Relaxed surfaces of BaRh2 (Fd-3m)

Miller indices refer to the conventional cell with roughly a = 7.9 Å. A slab's termination, or an adsorbate's site, needn't be the most stable one. Unless it was free, the lattice is the bulk crystal's, which may come from another functional.

A (111) slab (12 Ba and 24 Rh atoms, net moment 7.2 μB), relaxed in r2SCAN:
36
Lattice="5.557 0 0 0 9.625 0 0 0 29.4118" pbc="T T F"
Ba 4.168 2.488 8.153
Ba 1.389 7.182 8.289
Rh 1.389 1 8.564
Rh 1.389 2.889 10.106
Rh 2.883 4.92 10.066
Rh 5.453 4.92 10.066
Rh 4.168 7.212 10.111
Rh 2.904 9.485 10.144
Rh 5.431 9.485 10.144
Ba 4.168 2.419 11.803
Ba 1.389 7.2 11.901
Rh 1.389 4.004 12.484
Rh 4.168 8.848 12.489
Ba 1.389 0.785 12.994
Ba 4.168 5.64 13.02
Rh 2.813 3.212 14.636
Rh 5.523 3.212 14.636
Rh 4.168 0.802 14.706
Rh 1.389 5.615 14.706
Rh 2.813 8.017 14.776
Rh 5.523 8.017 14.776
Ba 1.389 0.819 16.417
Ba 4.168 5.589 16.392
Rh 4.168 2.381 16.922
Rh 1.389 7.225 16.928
Ba 1.389 4.029 17.511
Ba 4.168 8.81 17.609
Rh 2.904 1.744 19.268
Rh 5.431 1.744 19.268
Rh 4.168 4.018 19.301
Rh 2.883 6.309 19.346
Rh 5.453 6.309 19.346
Rh 1.389 8.34 19.306
Rh 1.389 0.604 20.848
Ba 1.389 4.047 21.123
Ba 4.168 8.741 21.259

A (111) slab (6 Ba and 12 Rh atoms, net moment 2.8 μB), relaxed in r2SCAN with the first 6 atoms held:
18
Lattice="5.557 0 0 -2.7785 4.8125 0 0 0 28.8447" pbc="T T F"
Rh -1.389 4.01 12.437
Ba 4.168 0.802 13.004
Rh 1.389 0.802 14.706
Rh 0 3.208 14.706
Rh 2.779 3.208 14.706
Ba 4.168 0.802 16.407
Ba 1.389 2.406 8.107
Rh 4.168 0.802 8.303
Rh -1.389 2.524 10.094
Rh -2.676 4.754 10.094
Rh -0.102 4.754 10.094
Ba 1.389 2.406 11.825
Rh 1.389 2.406 16.984
Ba -1.389 4.01 17.517
Rh -0.009 1.599 19.248
Rh 2.788 1.599 19.248
Rh 1.389 4.021 19.248
Ba -1.389 4.01 21

A (331) slab (24 Ba and 48 Rh atoms, net moment 0.8 μB), relaxed in r2SCAN with the first 26 atoms held:
72
Lattice="11.114 0 0 2.7785 12.1112 0 0 0 26.6176" pbc="T T F"
Rh 1.389 3.506 11.506
Rh 6.946 3.506 11.506
Ba 6.946 8.605 11.731
Ba 12.503 8.605 11.731
Rh 2.779 5.737 12.407
Rh 5.557 5.737 12.407
Rh 8.336 5.737 12.407
Rh 11.114 5.737 12.407
Rh 6.946 11.793 12.407
Rh 12.503 11.793 12.407
Ba 4.168 2.868 13.083
Ba 9.725 2.868 13.083
Rh 4.168 7.968 13.309
Rh 9.725 7.968 13.309
Ba 1.389 0.956 13.534
Ba 6.946 0.956 13.534
Rh 1.389 4.143 14.21
Rh 6.946 4.143 14.21
Rh 2.779 10.199 14.21
Rh 5.557 10.199 14.21
Rh 8.336 10.199 14.21
Rh 11.114 10.199 14.21
Ba 6.946 7.33 14.886
Ba 12.503 7.33 14.886
Rh 4.168 0.319 15.112
Rh 9.725 0.319 15.112
Ba 4.173 12.11 7.828
Ba 9.784 11.852 7.888
Rh 2.398 9.604 8.327
Rh 6.708 9.53 8.655
Rh 8.86 8.417 8.783
Rh 4.489 8.516 8.838
Rh 11.175 9.138 8.867
Rh 1.3 2.818 9.01
Rh 7.009 2.798 9.002
Ba 12.549 6.368 9.074
Ba 6.869 6.12 9.152
Ba 4.114 3.83 9.527
Ba 9.745 3.974 9.617
Rh 12.481 11.351 9.792
Rh 6.926 11.577 9.843
Rh 8.341 1.25 10.544
Rh 2.678 1.337 10.606
Rh 5.647 1.325 10.566
Rh 11.076 1.255 10.59
Rh 4.172 7.147 10.8
Rh 9.726 7.212 10.765
Ba 4.165 10.525 11.188
Ba 9.681 10.516 11.254
Ba 4.211 5.42 15.363
Ba 9.728 5.411 15.43
Rh 9.721 8.789 15.818
Rh 4.167 8.724 15.852
Rh 8.436 2.488 16.012
Rh 11.152 2.57 16.027
Rh 5.467 2.499 16.051
Rh 2.773 2.575 16.074
Rh 6.967 4.359 16.774
Rh 1.412 4.584 16.826
Ba 4.148 11.962 17.001
Ba 9.779 12.105 17.09
Ba 12.458 9.568 17.544
Ba 7.024 9.816 17.465
Rh 4.105 1.026 17.615
Rh 9.814 1.006 17.607
Rh 2.717 6.798 17.751
Rh 9.403 7.42 17.779
Rh 5.032 7.519 17.835
Rh 7.184 6.406 17.963
Rh 11.495 6.332 18.291
Ba 4.109 4.084 18.729
Ba 9.719 3.826 18.79

A (311) slab (20 Ba and 40 Rh atoms), relaxed in r2SCAN:
60
Lattice="9.625 0 0 3.2083 10.6409 0 0 0 27.6476" pbc="T T F"
Ba 7.418 2.195 8.399
Rh 3.881 6.071 8.368
Ba 9.175 7.31 8.362
Ba 3.666 3.109 8.76
Ba 5.446 8.636 8.784
Rh 11.167 5.277 9.341
Rh 6.206 5.382 9.285
Rh 2.432 8.041 9.341
Rh 8.186 10.615 9.291
Rh 9.471 0.09 9.396
Rh 10.183 2.734 9.394
Rh 8.626 4.68 10.164
Rh 10.38 9.895 10.217
Ba 2.437 0.705 11.143
Rh 5.616 1.357 11.325
Rh 6.321 3.768 11.281
Ba 4.038 6.047 11.3
Rh 7.241 6.674 11.27
Rh 8.006 9.05 11.317
Rh 1.707 3.819 11.506
Rh 3.33 9.179 11.499
Ba 8.758 1.712 11.848
Ba 10.422 7.014 11.811
Rh 3.979 3.12 12.515
Rh 5.607 8.498 12.543
Ba 8.781 4.618 13.495
Ba 10.398 9.914 13.539
Rh 1.608 2.376 13.784
Rh 6.402 2.433 13.841
Rh 2.406 5.079 13.824
Rh 8.036 7.724 13.807
Rh 4.01 10.399 13.824
Rh 3.205 7.781 13.863
Ba 4.04 0.243 14.109
Ba 5.657 5.539 14.153
Rh 8.831 1.659 15.105
Rh 10.458 7.037 15.133
Ba 4.015 3.144 15.837
Ba 5.679 8.445 15.799
Rh 1.483 0.978 16.149
Rh 3.105 6.338 16.142
Rh 6.432 1.107 16.331
Ba 10.399 4.11 16.348
Rh 8.821 8.8 16.322
Rh 7.197 3.483 16.378
Rh 8.116 6.389 16.366
Ba 12.001 9.452 16.504
Rh 4.057 0.262 17.43
Rh 5.812 5.477 17.484
Rh 2.381 2.116 18.306
Rh 3.271 4.88 18.307
Rh 4.255 7.423 18.254
Rh 4.967 10.067 18.252
Rh 8.231 4.775 18.362
Rh 9.46 10.183 18.356
Ba 8.992 1.522 18.863
Ba 10.771 7.049 18.888
Ba 7.02 7.962 19.249
Ba 5.262 2.847 19.285
Rh 10.556 4.086 19.28

A (100) slab (12 Ba and 24 Rh atoms, net moment 1.8 μB), relaxed in r2SCAN:
36
Lattice="5.557 0 0 0 11.114 0 0 0 27.5882" pbc="T T F"
Rh 1.314 1.374 8.401
Rh 4.243 1.374 8.401
Ba 2.779 4.098 8.405
Ba 2.779 9.776 8.416
Rh 0 3.059 9.896
Rh 0 10.824 9.915
Rh 0 5.642 10.003
Rh 0 8.245 10.044
Ba 2.779 6.94 10.781
Ba 2.779 1.39 10.942
Rh 1.485 4.2 11.746
Rh 4.072 4.2 11.746
Rh 1.494 9.696 11.78
Rh 4.063 9.696 11.78
Ba 0 1.379 12.808
Ba 0 6.954 12.892
Rh 2.779 0 13.794
Rh 2.779 2.843 13.761
Rh 2.779 5.557 13.794
Rh 2.779 8.271 13.827
Ba 0 4.16 14.696
Ba 0 9.735 14.78
Rh 1.494 1.418 15.808
Rh 4.063 1.418 15.808
Rh 1.485 6.914 15.842
Rh 4.072 6.914 15.842
Ba 2.779 9.724 16.646
Ba 2.779 4.174 16.807
Rh 0 2.869 17.544
Rh 0 5.472 17.585
Rh 0 0.29 17.673
Rh 0 8.055 17.692
Ba 2.779 1.338 19.172
Ba 2.779 7.016 19.183
Rh 1.314 9.74 19.187
Rh 4.243 9.74 19.187

A (111) slab (18 Ba and 36 Rh atoms, net moment 1.9 μB), relaxed in r2SCAN with the first 21 atoms held:
54
Lattice="5.557 0 0 2.7785 14.4375 0 0 0 29.4118" pbc="T T F"
Rh 1.389 4.01 12.437
Rh 4.168 8.823 12.437
Rh 6.946 13.635 12.437
Ba 1.389 0.802 13.004
Ba 4.168 5.615 13.004
Ba 6.946 10.427 13.004
Rh 4.168 0.802 14.706
Rh 2.779 3.208 14.706
Rh 5.557 3.208 14.706
Rh 1.389 5.615 14.706
Rh 2.779 8.021 14.706
Rh 5.557 8.021 14.706
Rh 4.168 10.427 14.706
Rh 2.779 12.833 14.706
Rh 5.557 12.833 14.706
Ba 1.389 0.802 16.407
Ba 4.168 5.615 16.407
Ba 6.946 10.427 16.407
Rh 4.168 2.406 16.975
Rh 1.389 7.219 16.975
Rh 4.168 12.031 16.975
Ba 6.946 7.625 7.83
Ba 4.168 2.769 8.028
Rh 6.946 10.492 8.094
Ba 4.168 12.266 8.103
Rh 1.389 1.508 9.271
Rh 2.921 5.476 9.395
Rh 5.415 5.476 9.395
Rh 2.858 9.76 10.002
Rh 5.477 9.76 10.002
Rh 6.946 12.053 10.045
Rh 1.389 3.724 10.059
Rh 4.168 7.589 10.096
Rh 5.696 14.279 10.127
Rh 8.196 14.279 10.127
Ba 4.168 2.462 11.664
Ba 6.946 7.223 11.687
Ba 4.168 12.013 11.854
Ba 1.389 4.03 17.523
Ba 4.168 8.828 17.686
Ba 6.946 13.585 17.743
Rh 2.91 1.75 19.297
Rh 5.426 1.75 19.297
Rh 4.168 4.015 19.334
Rh 2.839 6.241 19.36
Rh 5.497 6.241 19.36
Rh 6.946 8.334 19.355
Rh 4.168 12.232 19.361
Rh 2.641 10.465 20.028
Rh 5.695 10.465 20.028
Rh 1.389 0.031 20.114
Ba 1.389 3.831 21.143
Ba 6.946 13.188 21.37
Ba 4.168 8.173 21.477
